Relaxed crystal structures

Sm3Bi7 (Immm), relaxed in r2SCAN+rVV10:
{"group": "Immm", "cell": {"a": 4.295, "b": 15.262, "c": 19.008}, "sites": [["Sm", "4i", 0, 0, 0.1721], ["Sm", "8l", 0, 0.1372, 0.367], ["Bi", "2a", 0, 0, 0], ["Bi", "2c", 0.5, 0.5, 0], ["Bi", "4g", 0, 0.3405, 0], ["Bi", "4j", 0.5, 0, 0.2999], ["Bi", "8l", 0, 0.212, 0.1966], ["Bi", "8l", 0, 0.3595, 0.4132]]}

Sm8Bi (I4/mmm), relaxed in r2SCAN+rVV10:
{"group": "I4/mmm", "cell": {"a": 11.095, "c": 4.734}, "sites": [["Bi", "2a", 0, 0, 0], ["Sm", "8h", 0.3396, 0.3396, 0], ["Sm", "8i", 0.3361, 0, 0]]}

SmBi8 (P-3m1), relaxed in r2SCAN+rVV10:
{"group": "P-3m1", "cell": {"a": 4.417, "c": 18.16}, "sites": [["Sm", "1a", 0, 0, 0], ["Bi", "2d", "1/3", "2/3", 0.1069], ["Bi", "2d", "1/3", "2/3", 0.7737], ["Bi", "2c", 0, 0, 0.3273], ["Bi", "2d", "1/3", "2/3", 0.4507]]}

SmBi9 (P2/m), no spin, relaxed in r2SCAN+rVV10:
{"group": "P2/m", "cell": {"a": 4.785, "b": 4.513, "c": 31.252, "beta": 93.67}, "sites": [["Sm", "2m", 0.7462, 0, 0.055], ["Bi", "2n", 0.2353, 0.5, 0.0387], ["Bi", "2n", 0.7518, 0.5, 0.1339], ["Bi", "2m", 0.2723, 0, 0.1363], ["Bi", "2n", 0.8436, 0.5, 0.2414], ["Bi", "2m", 0.2751, 0, 0.2381], ["Bi", "2n", 0.8568, 0.5, 0.3426], ["Bi", "2m", 0.4283, 0, 0.3456], ["Bi", "2n", 0.996, 0.5, 0.4494], ["Bi", "2m", 0.4238, 0, 0.446]]}

Sm3Bi4 (P4/nmm), relaxed in r2SCAN+rVV10:
{"group": "P4/nmm", "origin": 2, "cell": {"a": 4.552, "c": 21.578}, "sites": [["Bi", "2a", 0.75, 0.25, 0], ["Sm", "2c", 0.25, 0.25, 0.1231], ["Bi", "2c", 0.25, 0.25, 0.8642], ["Bi", "2c", 0.25, 0.25, 0.2757], ["Sm", "2c", 0.25, 0.25, 0.7195], ["Sm", "2c", 0.25, 0.25, 0.4242], ["Bi", "2c", 0.25, 0.25, 0.5724]]}

Sm5Bi6 (P4/nmm), no spin, relaxed in r2SCAN+rVV10:
{"group": "P4/nmm", "origin": 2, "cell": {"a": 4.543, "c": 34.372}, "sites": [["Bi", "2a", 0.75, 0.25, 0], ["Sm", "2c", 0.25, 0.25, 0.0779], ["Bi", "2c", 0.25, 0.25, 0.9152], ["Bi", "2c", 0.25, 0.25, 0.1736], ["Sm", "2c", 0.25, 0.25, 0.8241], ["Sm", "2c", 0.25, 0.25, 0.2669], ["Bi", "2c", 0.25, 0.25, 0.7319], ["Bi", "2c", 0.25, 0.25, 0.3602], ["Sm", "2c", 0.25, 0.25, 0.6393], ["Sm", "2c", 0.25, 0.25, 0.4534], ["Bi", "2c", 0.25, 0.25, 0.5464]]}

Sm5Bi6 (P4/nmm), relaxed in r2SCAN+rVV10:
{"group": "P4/nmm", "origin": 2, "cell": {"a": 4.543, "c": 34.364}, "sites": [["Bi", "2a", 0.75, 0.25, 0], ["Sm", "2c", 0.25, 0.25, 0.0779], ["Bi", "2c", 0.25, 0.25, 0.9153], ["Bi", "2c", 0.25, 0.25, 0.1735], ["Sm", "2c", 0.25, 0.25, 0.8241], ["Sm", "2c", 0.25, 0.25, 0.2668], ["Bi", "2c", 0.25, 0.25, 0.7319], ["Bi", "2c", 0.25, 0.25, 0.3602], ["Sm", "2c", 0.25, 0.25, 0.6392], ["Sm", "2c", 0.25, 0.25, 0.4533], ["Bi", "2c", 0.25, 0.25, 0.5464]]}
